Relaxed structures: Fm-3m Al(100) on Pnma BiCuS2(001)

6 cells of Al(100) on 2 of BiCuS2(001), with [001] along [010]; the film is strained by +3.5% and −2.2% in the plane and −0.4% along its normal. The learned potential PET-MAD placed the film on the substrate, for up to three pairs of terminations. DFT then relaxed up to 6 Å on each side of the interface, with the rest of the substrate held and the rest of the film rigid, and the same atoms of each slab alone.

The interface (Al36Bi16Cu16S32), relaxed in r2SCAN+rVV10:
100
Lattice="3.8918 0 0 0 12.3573 0 0 0 53.76" pbc="T T F"
S 2.918 5.334 7.423
S 2.918 11.513 7.423
Cu 2.921 1.258 8.118
Cu 2.921 7.437 8.118
S 0.976 2.244 8.599
S 0.976 8.422 8.599
Bi 0.972 4.765 9.122
Bi 0.972 10.944 9.122
Bi 2.916 1.469 11.099
Bi 2.916 7.648 11.099
S 2.918 3.982 11.576
S 2.918 10.161 11.576
Cu 0.973 4.657 12.637
Cu 0.973 10.836 12.637
S 0.973 0.754 12.752
S 0.973 6.933 12.752
S 0.973 3.844 14.768
S 0.973 10.022 14.768
Cu 0.973 1.568 14.883
Cu 0.973 7.747 14.883
S 2.919 0.854 15.934
S 2.919 7.033 15.934
Bi 2.919 4.52 16.466
Bi 2.919 10.699 16.466
Bi 0.973 1.659 18.246
Bi 0.973 7.837 18.246
S 0.973 5.324 18.778
S 0.973 11.503 18.778
Cu 2.919 4.611 19.829
Cu 2.919 10.789 19.829
S 2.919 2.335 19.944
S 2.919 8.514 19.944
S 2.919 5.424 21.961
S 2.919 11.603 21.961
Cu 2.919 1.521 22.075
Cu 2.919 7.7 22.075
S 0.973 2.235 23.126
S 0.973 8.414 23.126
Bi 0.973 4.748 23.658
Bi 0.973 10.927 23.658
Bi 2.919 1.431 25.438
Bi 2.919 7.609 25.438
S 2.919 3.944 25.97
S 2.919 10.122 25.97
Cu 0.973 4.657 27.021
Cu 0.973 10.836 27.021
S 0.973 0.754 27.136
S 0.973 6.933 27.136
S 0.973 3.844 29.153
S 0.973 10.022 29.153
Cu 0.973 1.568 29.267
Cu 0.973 7.747 29.267
S 2.933 0.831 30.333
S 2.921 7.001 30.264
Bi 2.887 4.417 30.911
Bi 2.888 10.627 30.881
Bi 0.686 7.852 32.378
Bi 1.054 1.611 32.496
S 0.947 5.31 32.871
S 1.194 11.424 33.267
S 2.949 2.289 34.305
S 2.675 8.255 34.375
Cu 3.227 11.341 34.681
Cu 1.455 5.134 34.994
Al 3.337 1.008 36.294
Al 3.374 9.396 36.343
Al 1.368 11.38 36.346
Al 1.5 7.208 36.37
Al 1.446 3.173 36.47
Al 3.41 5.188 36.507
Al 1.435 1.041 38.29
Al 3.403 7.267 38.34
Al 1.452 9.334 38.298
Al 3.381 3.116 38.382
Al 3.386 11.375 38.426
Al 1.442 5.196 38.491
Al 3.39 1.059 40.352
Al 1.45 3.114 40.38
Al 3.394 5.191 40.409
Al 1.455 7.267 40.366
Al 3.394 9.318 40.353
Al 1.445 11.365 40.381
Al 1.449 1.069 42.382
Al 3.395 3.128 42.382
Al 1.449 5.188 42.382
Al 3.395 7.247 42.382
Al 1.449 9.307 42.382
Al 3.395 11.366 42.382
Al 3.397 1.068 44.383
Al 1.451 3.127 44.383
Al 3.397 5.187 44.383
Al 1.451 7.246 44.383
Al 3.397 9.306 44.383
Al 1.451 11.365 44.383
Al 1.451 1.068 46.408
Al 3.397 3.128 46.408
Al 1.451 5.188 46.408
Al 3.397 7.247 46.408
Al 1.451 9.307 46.408
Al 3.397 11.366 46.408

The strained slab of Fm-3m Al(100) alone (Al36), relaxed in r2SCAN+rVV10:
36
Lattice="3.8918 0 0 0 12.3573 0 0 0 24" pbc="T T F"
Al 3.422 1.06 7.018
Al 1.476 3.119 7.018
Al 3.422 5.179 7.018
Al 1.476 7.239 7.018
Al 3.422 9.298 7.018
Al 1.476 11.358 7.018
Al 1.476 1.06 9.012
Al 3.422 3.119 9.012
Al 1.476 5.179 9.012
Al 3.422 7.239 9.012
Al 1.476 9.298 9.012
Al 3.422 11.358 9.012
Al 3.422 1.06 11.007
Al 1.476 3.119 11.007
Al 3.422 5.179 11.007
Al 1.476 7.239 11.007
Al 3.422 9.298 11.007
Al 1.476 11.358 11.007
Al 1.475 1.06 13.007
Al 3.421 3.119 13.007
Al 1.475 5.179 13.007
Al 3.421 7.238 13.007
Al 1.475 9.298 13.007
Al 3.421 11.357 13.007
Al 3.423 1.058 15.009
Al 1.477 3.118 15.009
Al 3.423 5.178 15.009
Al 1.477 7.237 15.009
Al 3.423 9.297 15.009
Al 1.477 11.356 15.009
Al 1.477 1.059 17.034
Al 3.423 3.119 17.034
Al 1.477 5.178 17.034
Al 3.423 7.238 17.034
Al 1.477 9.297 17.034
Al 3.423 11.357 17.034
